Relaxed structures from a DFT study of SiH4 adsorbed on diamond(111), with one H on each top C atom

They can include metastable forms and reference structures, such as a clean host or a free molecule. Learned potentials proposed many of the starting structures, and made any amorphous part.

A slab (C96H36Si), relaxed in r2SCAN+rVV10 with the first 48 atoms held:
133
Lattice="10.0616 0 0 -5.0308 8.7136 0 0 0 24" pbc="T T F"
H 1.258 0.726 5
H 3.773 0.726 5
H 6.288 0.726 5
H 8.804 0.726 5
H 0 2.905 5
H 2.515 2.905 5
H 5.031 2.905 5
H 7.546 2.905 5
H -1.258 5.083 5
H 1.258 5.083 5
H 3.773 5.083 5
H 6.288 5.083 5
H -2.515 7.261 5
H 0 7.261 5
H 2.515 7.261 5
H 5.031 7.261 5
C 1.258 0.726 6.101
C 3.773 0.726 6.101
C 6.288 0.726 6.101
C 8.804 0.726 6.101
C 0 2.905 6.101
C 2.515 2.905 6.101
C 5.031 2.905 6.101
C 7.546 2.905 6.101
C -1.258 5.083 6.101
C 1.258 5.083 6.101
C 3.773 5.083 6.101
C 6.288 5.083 6.101
C -2.515 7.261 6.101
C 0 7.261 6.101
C 2.515 7.261 6.101
C 5.031 7.261 6.101
C 0 0 6.615
C 2.515 0 6.615
C 5.031 0 6.615
C 7.546 0 6.615
C -1.258 2.178 6.615
C 1.258 2.178 6.615
C 3.773 2.178 6.615
C 6.288 2.178 6.615
C -2.515 4.357 6.615
C 0 4.357 6.615
C 2.515 4.357 6.615
C 5.031 4.357 6.615
C -3.773 6.535 6.615
C -1.258 6.535 6.615
C 1.258 6.535 6.615
C 3.773 6.535 6.615
C 0 0 8.155
C 2.515 0 8.155
C 5.031 0 8.155
C 7.546 0 8.155
C -1.258 2.178 8.155
C 1.258 2.178 8.155
C 3.773 2.178 8.155
C 6.288 2.178 8.155
C -2.515 4.357 8.155
C 0 4.357 8.155
C 2.515 4.357 8.155
C 5.031 4.357 8.155
C -3.773 6.535 8.155
C -1.258 6.535 8.155
C 1.258 6.535 8.155
C 3.773 6.535 8.155
C 0 1.452 8.668
C 2.515 1.452 8.668
C 5.031 1.452 8.668
C 7.546 1.452 8.668
C -1.258 3.631 8.668
C 1.258 3.631 8.668
C 3.773 3.631 8.668
C 6.288 3.631 8.667
C -2.515 5.809 8.668
C 0 5.809 8.668
C 2.515 5.809 8.668
C 5.031 5.809 8.668
C -3.773 7.987 8.668
C -1.258 7.987 8.668
C 1.258 7.987 8.668
C 3.773 7.987 8.668
C 0 1.452 10.215
C 2.515 1.452 10.216
C 5.031 1.452 10.215
C 7.546 1.452 10.215
C -1.258 3.631 10.215
C 1.258 3.631 10.216
C 3.773 3.631 10.215
C 6.289 3.631 10.214
C -2.516 5.809 10.215
C 0 5.809 10.216
C 2.515 5.809 10.216
C 5.031 5.809 10.215
C -3.773 7.987 10.216
C -1.258 7.987 10.215
C 1.258 7.987 10.215
C 3.773 7.987 10.215
C 1.258 0.726 10.703
C 3.773 0.726 10.703
C 6.288 0.726 10.701
C 8.804 0.726 10.702
C 0 2.904 10.703
C 2.516 2.904 10.703
C 5.031 2.905 10.701
C 7.546 2.904 10.701
C -1.258 5.083 10.703
C 1.258 5.083 10.703
C 3.773 5.083 10.703
C 6.289 5.083 10.702
C -2.515 7.261 10.703
C 0 7.261 10.703
C 2.515 7.261 10.703
C 5.031 7.261 10.703
H 1.258 0.726 11.807
H 3.774 0.726 11.807
H 6.288 0.724 11.805
H 8.803 0.727 11.806
H -0.001 2.904 11.807
H 2.516 2.904 11.807
H 5.029 2.905 11.805
H 7.548 2.905 11.805
H -1.259 5.082 11.807
H 1.258 5.083 11.807
H 3.774 5.082 11.807
H 6.288 5.082 11.806
H -2.515 7.261 11.807
H 0 7.262 11.807
H 2.515 7.262 11.807
H 5.031 7.261 11.807
H 5.089 1.512 14.198
H 7.509 1.492 14.196
H 6.317 3.598 14.199
Si 6.305 2.2 14.693
H 6.306 2.199 16.176

A slab (C96H36Si), relaxed in r2SCAN+rVV10 with the first 48 atoms held:
133
Lattice="10.0616 0 0 -5.0308 8.7136 0 0 0 24" pbc="T T F"
H 1.258 0.726 5
H 3.773 0.726 5
H 6.288 0.726 5
H 8.804 0.726 5
H 0 2.905 5
H 2.515 2.905 5
H 5.031 2.905 5
H 7.546 2.905 5
H -1.258 5.083 5
H 1.258 5.083 5
H 3.773 5.083 5
H 6.288 5.083 5
H -2.515 7.261 5
H 0 7.261 5
H 2.515 7.261 5
H 5.031 7.261 5
C 1.258 0.726 6.101
C 3.773 0.726 6.101
C 6.288 0.726 6.101
C 8.804 0.726 6.101
C 0 2.905 6.101
C 2.515 2.905 6.101
C 5.031 2.905 6.101
C 7.546 2.905 6.101
C -1.258 5.083 6.101
C 1.258 5.083 6.101
C 3.773 5.083 6.101
C 6.288 5.083 6.101
C -2.515 7.261 6.101
C 0 7.261 6.101
C 2.515 7.261 6.101
C 5.031 7.261 6.101
C 0 0 6.615
C 2.515 0 6.615
C 5.031 0 6.615
C 7.546 0 6.615
C -1.258 2.178 6.615
C 1.258 2.178 6.615
C 3.773 2.178 6.615
C 6.288 2.178 6.615
C -2.515 4.357 6.615
C 0 4.357 6.615
C 2.515 4.357 6.615
C 5.031 4.357 6.615
C -3.773 6.535 6.615
C -1.258 6.535 6.615
C 1.258 6.535 6.615
C 3.773 6.535 6.615
C 0 0 8.155
C 2.515 0 8.155
C 5.031 0 8.155
C 7.546 0 8.155
C -1.258 2.178 8.155
C 1.258 2.178 8.155
C 3.773 2.178 8.155
C 6.288 2.178 8.155
C -2.515 4.357 8.155
C 0 4.357 8.155
C 2.515 4.357 8.155
C 5.031 4.357 8.155
C -3.773 6.535 8.155
C -1.258 6.535 8.155
C 1.258 6.535 8.155
C 3.773 6.535 8.155
C 0 1.452 8.668
C 2.515 1.452 8.668
C 5.031 1.452 8.668
C 7.546 1.452 8.668
C -1.258 3.631 8.668
C 1.258 3.631 8.668
C 3.773 3.63 8.667
C 6.288 3.631 8.668
C -2.515 5.809 8.668
C 0 5.809 8.668
C 2.515 5.809 8.667
C 5.031 5.809 8.667
C -3.773 7.987 8.668
C -1.258 7.987 8.668
C 1.258 7.987 8.668
C 3.773 7.987 8.668
C 0 1.452 10.215
C 2.515 1.452 10.215
C 5.031 1.452 10.215
C 7.546 1.452 10.215
C -1.258 3.631 10.215
C 1.258 3.631 10.215
C 3.773 3.63 10.214
C 6.288 3.631 10.215
C -2.516 5.809 10.215
C 0 5.809 10.215
C 2.515 5.809 10.214
C 5.031 5.809 10.214
C -3.773 7.987 10.215
C -1.258 7.987 10.215
C 1.258 7.987 10.215
C 3.773 7.987 10.215
C 1.258 0.726 10.702
C 3.773 0.726 10.702
C 6.288 0.726 10.702
C 8.804 0.726 10.702
C 0 2.905 10.702
C 2.515 2.905 10.702
C 5.031 2.905 10.702
C 7.546 2.905 10.702
C -1.258 5.083 10.702
C 1.258 5.083 10.702
C 3.773 5.083 10.698
C 6.288 5.083 10.702
C -2.516 7.261 10.702
C 0 7.261 10.702
C 2.515 7.261 10.702
C 5.031 7.261 10.702
H 1.258 0.726 11.807
H 3.773 0.727 11.807
H 6.288 0.726 11.807
H 8.804 0.725 11.807
H 0 2.905 11.807
H 2.516 2.906 11.806
H 5.03 2.905 11.806
H 7.545 2.905 11.807
H -1.258 5.083 11.807
H 1.258 5.083 11.806
H 3.773 5.083 11.802
H 6.287 5.083 11.806
H -2.516 7.261 11.807
H 0 7.261 11.807
H 2.516 7.26 11.806
H 5.03 7.26 11.806
H 4.869 4.216 14.215
H 2.475 4.576 14.216
H 3.984 6.468 14.215
Si 3.776 5.087 14.711
H 3.777 5.087 16.194
